Relaxed structures from a DFT study of these cases:
- an O vacancy with added 2 H near the interface of amorphous HfO2 on amorphous In2O3
- an O vacancy near the interface of amorphous HfO2 on amorphous In2O3

They can include metastable forms and reference structures, such as a clean host or a free molecule. Learned potentials proposed many of the starting structures, and made any amorphous part.

A periodic cell (H2Hf40In52O157, charge +2), relaxed in HSE06:
251
Lattice="11 0 0 0 11 0 0 0 26.2338" pbc="T T T"
O 10.858 9.518 0.037
O 9.499 7.172 0.283
Hf 7.692 8.154 0.251
O 5.796 9.476 0.284
O 10.992 4.56 0.428
Hf 5.564 5.527 0.364
O 3.862 6.476 0.524
In 9.82 0.258 0.634
O 1.054 0.863 0.578
In 1.783 5.695 0.598
O 7.734 0.875 0.741
O 2.716 3.689 0.999
O 2.745 9.714 1.123
In 5.736 0.358 1.404
In 0.768 2.911 1.432
In 4.247 8.323 1.384
O 3.789 1.295 1.611
O 6.507 7.15 1.648
O 8.642 9.329 1.709
O 9.915 1.97 1.923
In 10.71 8.331 1.921
In 7.955 2.855 2.046
O 5.58 4.622 2.127
O 1.477 7.226 2.089
In 2.121 0.168 2.473
O 6.13 2.029 2.645
In 4.218 3.077 2.708
O 1.02 4.737 2.922
O 8.307 4.708 3.002
O 0.219 10.162 3.081
O 5.65 10.208 3.245
O 1.364 1.952 3.305
In 6.592 5.898 3.444
O 4.187 7.577 3.352
In 7.469 9.188 3.368
In 10.175 5.318 3.629
In 2.361 6.445 3.787
O 10.059 7.425 3.764
In 10.303 1.446 3.949
O 8.274 2.012 4.117
O 3.513 4.497 4.18
O 7.195 7.55 4.492
O 2.673 10.553 4.513
In 6.363 0.953 4.563
O 4.373 1.991 4.653
In 1.612 3.593 4.668
O 10.47 3.418 4.832
In 4.209 9.043 4.841
In 0.794 9.558 5.025
O 7.903 10.433 4.954
O 2.23 8.028 5.303
O 6.434 4.976 5.408
In 8.309 3.558 5.546
O 1.32 5.565 5.579
In 8.976 7.487 5.645
O 10.731 0.446 5.7
O 9.234 5.46 5.679
In 4.82 3.691 5.812
In 3.226 0.85 6.12
O 6.708 2.361 6.237
O 5.097 10.657 6.158
O 1.854 2.523 6.452
O 10.373 8.864 6.469
O 4.643 7.875 6.581
In 9.026 10.529 6.651
In 10.793 4.873 6.967
In 2.638 6.692 6.986
In 6.018 6.3 7.118
O 4.189 5.162 7.228
O 7.595 7.799 7.204
In 0.362 1.534 7.537
O 4.24 2.288 7.461
O 9.672 3.058 7.465
O 1.919 10.853 7.61
In 5.748 9.294 7.806
In 6.025 1.303 7.861
O 7.443 10.712 8.046
O 1.563 4.954 8.144
O 10.138 6.389 8.267
O 10.177 0.037 8.394
In 2.953 3.536 8.486
O 7.297 5.09 8.595
O 1.747 7.627 8.611
In 0.429 9.212 8.561
In 8.348 7.068 9.032
O 5.823 7.614 9.047
O 4.771 10.88 9.005
O 1.536 2.091 9.387
In 8.729 3.435 9.353
In 2.724 0.271 9.563
O 6.646 2.286 9.613
In 0.693 6.003 9.703
O 9.627 8.776 9.68
In 8.711 10.743 9.954
O 4.051 4.071 10.13
O 10.418 4.348 10.053
In 6.043 4.371 10.119
O 1.431 9.901 10.425
O 9.347 1.751 10.644
O 6.831 9.973 10.804
In 5.683 0.722 10.851
In 5.789 7.892 11.047
In 0.381 2.857 11.085
O 7.936 7.202 11.102
O 3.699 0.913 11.322
O 7.797 4.15 11.313
O 1.645 4.687 11.51
O 0.495 7.104 11.459
O 5.708 5.793 11.642
O 3.667 7.377 11.85
In 9.701 8.193 11.773
In 3.64 5.192 11.899
In 1.96 8.581 11.901
O 9.159 10.246 12.04
In 8.297 2.507 12.439
O 6.744 1.079 12.608
O 1.034 1.588 12.749
In 7.631 5.766 12.708
O 10.232 3.622 12.874
In 3.144 1.972 12.975
In 0.203 5.468 12.956
O 5.908 8.615 12.993
O 4.463 3.493 13.076
In 7.3 10.134 13.093
O 9.44 6.73 13.342
O 0.158 9.003 13.331
In 10.573 10.995 13.334
O 3.073 9.151 13.594
O 9.289 1.545 14.051
O 3.833 5.767 14.051
Hf 4.408 7.724 14.067
O 7.232 3.565 14.191
O 1.489 4.043 14.256
O 6.44 6.14 14.414
Hf 0.138 2.67 14.611
O 3.725 0.938 14.657
O 8.605 9.297 14.693
Hf 5.308 4.253 14.776
O 0.683 6.46 14.782
In 2.291 10.414 14.982
O 0.566 0.582 15.148
Hf 10.4 8.019 15.132
H 7.105 0.449 15.156
Hf 2.346 5.503 15.531
Hf 8.011 2.331 15.645
O 5.673 8.384 15.573
O 9.683 3.668 15.689
O 1.113 8.906 15.801
O 3.553 3.837 15.947
O 3.252 7.294 16.012
O 9.033 6.53 16.145
O 5.927 2.602 16.228
H 5.112 8.901 16.19
Hf 7.008 6.89 16.331
Hf 4.81 0.768 16.376
O 3.747 9.945 16.517
Hf 8.195 10.136 16.531
O 9.208 0.894 16.614
O 0.913 2.533 16.613
O 5.669 5.355 16.624
O 9.888 9.088 16.95
Hf 9.337 4.847 17.293
O 1.778 5.144 17.415
Hf 2.339 8.558 17.359
O 6.344 10.9 17.359
Hf 0.125 0.908 17.485
O 8.021 3.321 17.495
O 7.304 8.505 17.47
O 3.549 1.306 17.715
Hf 2.542 3.215 17.712
Hf 6.224 4.078 18.018
O 1.327 10.377 18.04
O 0.735 7.487 18.138
O 7.563 5.742 18.182
O 4.396 3.528 18.569
O 10.591 4.55 18.763
O 8.528 10.287 18.806
O 1.445 1.741 18.991
Hf 10.186 8.68 18.982
O 10.031 1.633 19.059
Hf 6.543 9.755 19.065
O 3.145 9.079 19.242
Hf 2.86 0.172 19.441
Hf 1.22 5.883 19.389
O 5.811 7.965 19.471
O 3.154 6.338 19.588
O 2.113 3.952 19.667
O 8.977 7.374 19.808
O 4.959 10.836 19.824
O 6.141 4.539 20.07
Hf 0.189 3.014 20.163
Hf 7.124 6.493 20.231
Hf 8.924 0.612 20.447
O 10.522 10.047 20.392
O 7.201 1.846 20.597
Hf 4.095 3.715 20.55
O 0.409 7.564 20.602
Hf 4.006 7.729 20.568
O 3.64 1.747 20.8
O 7.171 10.286 21.02
O 0.265 4.992 21.174
O 8.434 5.203 21.248
O 1.948 10.783 21.256
O 9.566 2.522 21.358
Hf 5.617 0.823 21.517
O 5.469 6.686 21.52
Hf 7.45 3.545 21.831
Hf 0.85 9.164 21.838
Hf 9.869 6.601 21.877
O 1.078 2.535 21.995
O 3.191 4.757 21.988
O 7.804 7.611 22.015
O 5.375 2.897 22.121
O 2.737 8.108 22.081
O 9.258 0.184 22.403
O 9.991 8.575 22.685
O 4.258 10.978 22.726
Hf 2.483 1.137 22.835
Hf 8.01 9.606 22.907
Hf 1.305 4.501 23.016
O 6.447 4.829 23.181
O 0.658 6.527 23.159
Hf 10.218 1.826 23.297
Hf 6.455 6.845 23.399
O 6.764 0.344 23.52
O 8.188 2.8 23.51
Hf 4.426 4.446 23.637
O 6.122 8.876 23.607
O 0.809 0.621 23.786
O 3.01 2.865 23.83
O 9.246 6.289 23.915
O 1.132 9.064 23.893
O 10.745 3.7 23.997
O 4.537 6.48 23.972
Hf 2.595 7.343 24.057
O 2.486 5.258 24.496
Hf 5.011 10.342 24.538
Hf 10.444 7.906 24.73
O 8.533 9.023 24.814
O 3.136 0.487 24.868
O 3.496 8.963 24.941
O 9.369 1.159 25.033
Hf 7.44 1.796 25.113
In 9.419 4.762 25.355
O 6.865 6.586 25.419
O 4.995 3.923 25.516
O 5.493 1.145 25.602
O 1.229 7.327 25.618
Hf 1.765 10.171 25.585
In 3.577 2.28 25.896
O 7.875 3.595 26.197

A periodic cell (H2Hf40In52O157, charge +2), relaxed in HSE06:
251
Lattice="11 0 0 0 11 0 0 0 26.2338" pbc="T T T"
O 10.873 9.524 0.02
Hf 7.71 8.17 0.241
Hf 5.561 5.534 0.321
O 9.511 7.219 0.318
O 5.793 9.508 0.288
O 10.962 4.558 0.392
O 3.859 6.479 0.509
O 1.032 0.866 0.584
In 1.778 5.673 0.551
In 9.81 0.251 0.67
O 7.707 0.899 0.763
O 2.681 3.69 0.994
O 2.749 9.713 1.131
In 5.694 0.385 1.41
In 0.722 2.915 1.424
In 4.259 8.321 1.367
O 3.75 1.312 1.61
O 6.463 7.187 1.598
O 8.638 9.4 1.679
O 9.873 1.989 1.949
In 10.731 8.334 1.893
In 7.904 2.88 2.038
O 5.551 4.652 2.097
O 1.488 7.197 2.057
In 2.088 0.178 2.471
O 6.081 2.056 2.651
In 4.19 3.108 2.685
O 0.922 4.705 2.889
O 0.223 10.134 3.058
O 8.178 4.711 3.155
O 1.296 1.952 3.312
In 7.477 9.312 3.343
O 5.607 10.245 3.255
In 6.353 6.058 3.431
O 4.265 7.54 3.366
In 10.117 5.37 3.59
In 2.362 6.457 3.746
O 10.013 7.453 3.71
In 10.239 1.525 4.001
O 8.21 2.047 4.104
O 3.464 4.551 4.128
O 7.145 7.66 4.426
O 2.654 10.591 4.52
In 6.295 1.007 4.602
In 1.582 3.606 4.619
O 4.312 2.065 4.651
In 4.212 9.091 4.829
O 10.403 3.491 4.901
In 0.767 9.602 5.024
O 7.864 10.507 4.971
O 2.23 8.062 5.219
In 8.088 3.772 5.291
O 6.297 5.115 5.377
O 1.278 5.609 5.501
In 8.898 7.564 5.574
O 10.68 0.477 5.709
O 9.175 5.548 5.68
In 4.736 3.76 5.824
In 3.189 0.907 6.134
O 5.067 10.737 6.147
O 6.649 2.492 6.225
O 1.805 2.56 6.407
O 10.319 8.892 6.439
O 4.589 7.98 6.635
In 8.967 10.563 6.683
In 10.77 4.815 6.81
In 2.591 6.739 6.895
O 7.563 7.897 7.149
O 4.113 5.259 7.185
In 5.949 6.391 7.168
O 4.188 2.377 7.475
In 0.325 1.594 7.56
O 1.872 10.914 7.612
O 9.826 3.136 7.687
In 6.02 1.461 7.92
In 5.674 9.419 7.854
O 1.495 4.987 8.073
O 7.39 10.809 8.098
O 10.108 0.09 8.408
O 1.518 7.679 8.384
O 9.806 5.994 8.475
In 0.411 9.389 8.533
In 2.921 3.622 8.554
O 7.181 5.211 8.591
O 4.706 10.983 9.01
In 8.17 7.25 9.057
O 5.939 7.758 9.105
O 1.51 2.131 9.374
In 9.036 4.06 9.377
In 0.619 6.143 9.519
In 2.704 0.35 9.6
O 6.479 2.32 9.729
O 9.603 8.811 9.657
In 8.63 10.82 10.024
O 4.072 4.33 10.06
In 6.087 4.37 10.159
O 1.449 9.901 10.362
O 10.743 4.474 10.508
O 9.404 1.751 10.675
In 5.521 0.861 10.933
O 6.649 10.055 10.899
In 0.38 2.578 11.162
O 7.958 4.254 11.224
O 7.923 7.287 11.174
In 5.703 7.926 11.163
O 3.618 7.345 11.328
O 3.548 1.142 11.369
O 0.587 7.017 11.365
O 5.806 5.809 11.719
In 9.748 8.18 11.718
In 2.015 8.537 11.799
O 1.987 4.135 11.903
In 3.74 5.309 11.927
O 8.995 10.157 12.124
In 8.342 2.54 12.368
O 6.71 1.245 12.58
In 0.281 5.268 12.657
In 7.695 5.792 12.748
O 0.92 1.37 12.873
In 2.965 2.368 13.018
O 10.287 3.502 12.975
O 4.603 3.62 13.131
In 7.095 10.252 13.088
O 5.813 8.617 13.187
O 0.227 8.931 13.172
O 9.581 6.651 13.273
O 3.048 9.017 13.532
In 10.326 10.784 13.579
O 9.188 1.491 14.052
O 7.352 3.681 14.1
O 4.018 5.984 14.126
O 1.692 3.708 14.425
O 0.943 6.271 14.43
O 3.591 1.006 14.555
O 6.746 6.155 14.585
Hf 4.418 7.975 14.573
Hf 0.173 2.518 14.658
Hf 5.462 4.334 14.767
In 2.19 10.417 14.757
Hf 10.575 7.724 14.889
O 9.082 9.222 14.92
H 7.014 10.952 14.888
O 0.467 0.443 15.255
Hf 2.462 5.394 15.484
Hf 8.069 2.393 15.568
O 9.741 3.642 15.683
O 1.087 8.751 15.721
O 5.966 8.311 15.924
O 6.011 2.452 16.049
O 3.729 3.858 15.988
O 3.793 9.741 16.029
Hf 4.792 0.702 16.152
O 9.34 6.487 16.224
O 3.298 7.16 16.224
Hf 7.265 6.825 16.465
H 5.86 9.128 16.46
O 9.136 0.983 16.576
Hf 8.377 10.132 16.614
O 0.918 2.408 16.672
O 5.815 5.345 16.702
O 6.234 10.564 17.157
Hf 9.46 4.739 17.328
O 1.751 5.042 17.34
Hf 2.352 8.568 17.313
O 10.211 9.796 17.402
Hf 0.125 0.723 17.528
O 8.037 3.299 17.473
O 3.638 1.202 17.585
Hf 2.584 3.12 17.657
O 7.899 8.423 17.659
O 1.661 10.428 17.902
Hf 6.281 4.046 18.07
O 0.781 7.472 18.134
O 7.73 5.68 18.247
O 4.471 3.382 18.574
O 10.659 4.475 18.818
O 8.267 10.627 18.821
O 1.524 1.656 19.019
Hf 10.206 8.558 19.002
O 10.094 1.589 19.096
Hf 6.512 9.775 19.066
O 3.307 9.045 19.154
Hf 2.942 0.155 19.417
Hf 1.282 5.82 19.363
O 5.903 7.905 19.396
O 2.171 3.894 19.617
O 3.213 6.253 19.588
O 5.016 10.914 19.798
O 9.057 7.261 19.951
O 6.153 4.551 20.08
Hf 0.26 2.942 20.169
Hf 7.174 6.475 20.263
O 10.498 9.966 20.338
Hf 8.903 0.654 20.454
Hf 4.119 3.687 20.535
Hf 4.047 7.684 20.525
O 0.486 7.52 20.584
O 7.21 1.869 20.65
O 3.665 1.73 20.845
O 7.121 10.253 21.076
O 0.339 4.953 21.169
O 1.976 10.729 21.22
O 8.461 5.165 21.307
O 9.602 2.511 21.383
O 5.499 6.705 21.521
Hf 5.639 0.821 21.557
Hf 0.878 9.126 21.816
Hf 7.473 3.54 21.89
Hf 9.921 6.555 21.876
O 1.117 2.49 21.999
O 3.216 4.734 21.98
O 7.816 7.598 22.05
O 2.783 8.081 22.043
O 5.391 2.901 22.156
O 9.278 0.153 22.404
O 10.021 8.539 22.672
O 4.273 10.939 22.727
Hf 2.505 1.099 22.821
Hf 8.029 9.585 22.897
Hf 1.343 4.464 23.01
O 0.71 6.503 23.143
O 6.464 4.831 23.209
Hf 10.24 1.781 23.311
Hf 6.458 6.853 23.411
O 6.776 0.36 23.541
O 8.23 2.824 23.567
Hf 4.445 4.42 23.628
O 6.144 8.874 23.65
O 0.828 0.582 23.783
O 3.013 2.843 23.822
O 9.298 6.268 23.935
O 1.162 9.041 23.87
O 10.786 3.655 23.988
O 4.55 6.459 23.982
Hf 2.61 7.325 24.037
O 2.503 5.239 24.501
Hf 5.016 10.333 24.559
Hf 10.458 7.896 24.725
O 8.558 9.015 24.807
O 3.14 0.473 24.868
O 3.504 8.948 24.944
O 9.371 1.135 25.053
Hf 7.436 1.772 25.129
In 9.408 4.684 25.29
O 6.902 6.584 25.414
O 4.981 3.909 25.517
O 5.478 1.154 25.607
O 1.241 7.325 25.605
Hf 1.77 10.152 25.575
In 3.549 2.279 25.888
O 7.851 3.602 26.213
